Relaxed point defects in SnGe9 (P-1)

Each is one defect in a periodic cell, named by the atoms that it adds and removes. Nearby atoms may have rearranged, and its site needn't be the most stable one. Unless it was free, the lattice is the bulk crystal's, which may come from another functional.

One Ge vacancy (Ge53Sn6, charge -1, atomic moments summing to 0.6 μB), loosely relaxed in r2SCAN+rVV10:
59
Lattice="8.2036 6.9364 -0.0008 3.5194 -2.9703 -9.7156 -9.3705 3.9665 -9.7143" pbc="T T T"
Sn -4.088 2.301 -18.815
Ge 1.874 6.249 -17.724
Ge -0.592 3.071 -16.859
Ge 0.608 7.675 -16.141
Ge -2.917 -0.141 -15.932
Ge -1.763 4.449 -15.176
Ge -4.093 3.672 -14.898
Ge 2.943 3.686 -14.875
Ge -4.111 1.267 -14.286
Ge 0.57 0.512 -13.951
Ge 1.756 7.508 -13.978
Ge -5.297 5.103 -13.258
Ge 1.742 5.129 -13.245
Ge 6.469 4.221 -13.017
Ge -0.566 4.25 -13.033
Ge -0.632 1.895 -12.268
Ge -2.967 1.067 -12.131
Ge 4.16 1.075 -12.136
Ge -1.567 7.996 -12.102
Ge 0.886 8.847 -12.061
Ge -1.787 5.621 -11.403
Ge 5.246 5.654 -11.44
Ge 1.795 -1.969 -11.114
Ge -4.15 4.838 -11.094
Ge 2.892 5.114 -11.068
Sn -4.652 2.222 -10.359
Sn 2.925 2.571 -10.329
Ge 7.536 1.63 -10.064
Ge 0.478 1.685 -10.082
Ge 0.676 -0.654 -9.366
Ge -5.19 6.227 -9.353
Ge 1.946 6.784 -9.366
Sn 6.416 5.457 -9.106
Sn -0.486 5.57 -9.124
Ge 0.794 9.573 -8.492
Ge -0.649 3.019 -8.36
Ge 6.42 2.955 -8.314
Ge -3.051 2.291 -8.106
Ge 4.105 2.242 -8.015
Ge 4.064 -0.119 -7.301
Ge -1.806 6.886 -7.271
Ge 5.219 6.902 -7.26
Ge 1.744 -0.864 -7.158
Ge 2.91 6.071 -7.168
Ge -4.13 3.677 -6.387
Ge 2.905 3.696 -6.409
Ge 0.573 2.861 -6.19
Ge 7.668 2.85 -6.208
Ge 0.574 0.492 -5.458
Ge 1.76 7.408 -5.43
Ge 6.462 6.666 -5.168
Ge -0.612 4.264 -4.514
Ge 6.52 4.269 -4.524
Ge 4.164 3.503 -4.263
Ge 5.252 8.048 -3.511
Ge 1.786 0.244 -3.335
Ge 2.956 4.831 -2.563
Ge 0.598 1.687 -1.711
Sn 6.491 5.433 -0.597

One interstitial Ge atom (Ge55Sn6, charge -1, atomic moments summing to 0.5 μB), loosely relaxed in r2SCAN+rVV10:
61
Lattice="8.2036 6.9364 -0.0008 3.5194 -2.9703 -9.7156 -9.3705 3.9665 -9.7143" pbc="T T T"
Sn -4.272 2.206 -18.943
Ge 1.798 6.3 -17.715
Ge -0.683 3.162 -16.966
Ge -2.925 1.446 -16.461
Ge 0.563 7.707 -16.134
Ge -1.8 4.475 -15.187
Ge 2.849 3.686 -15.013
Ge -4.168 3.773 -14.918
Ge -2.176 -0.304 -14.554
Ge -4.167 1.42 -14.107
Ge 1.74 7.459 -13.986
Ge 0.707 0.524 -13.884
Ge -5.36 5.148 -13.263
Ge 1.718 5.071 -13.315
Ge 6.323 4.202 -13.243
Ge -0.59 4.243 -13.059
Ge -0.571 1.895 -12.265
Ge 0.582 8.847 -12.305
Ge 4.207 1.096 -12.159
Ge -1.713 8.018 -12.167
Ge -2.876 1.076 -12.031
Ge 5.268 5.609 -11.482
Ge -1.788 5.675 -11.465
Ge 1.72 -1.949 -11.175
Ge 2.947 4.946 -11.21
Ge -4.114 5.024 -11.161
Sn 2.953 2.489 -10.338
Sn -4.128 2.56 -10.275
Ge 0.493 1.685 -10.06
Ge 7.539 1.659 -10.062
Ge 1.647 8.593 -10.092
Ge 1.863 6.234 -9.465
Ge 0.64 -0.662 -9.386
Ge -5.362 6.239 -9.439
Sn 6.393 5.431 -9.125
Sn -0.618 5.474 -9.138
Ge -0.622 2.99 -8.306
Ge 6.426 2.955 -8.303
Ge -2.929 2.276 -7.976
Ge 4.109 2.268 -8.003
Ge 0.723 9.413 -7.957
Ge 4.045 -0.107 -7.383
Ge -1.913 6.923 -7.371
Ge 5.192 6.865 -7.293
Ge 1.722 -0.842 -7.181
Ge 2.892 6.042 -7.238
Ge 2.914 3.71 -6.404
Ge -3.911 3.812 -6.353
Ge 0.604 2.882 -6.19
Ge 7.639 2.876 -6.179
Ge 1.495 7.619 -5.962
Ge 0.542 0.507 -5.51
Ge 6.43 6.669 -5.193
Ge 6.427 4.281 -4.551
Ge -0.523 4.313 -4.528
Ge 4.096 3.538 -4.249
Ge 5.158 8.021 -3.562
Ge 1.718 0.297 -3.375
Ge 2.979 4.901 -2.537
Ge 0.484 1.733 -1.833
Sn 6.479 5.487 -0.601
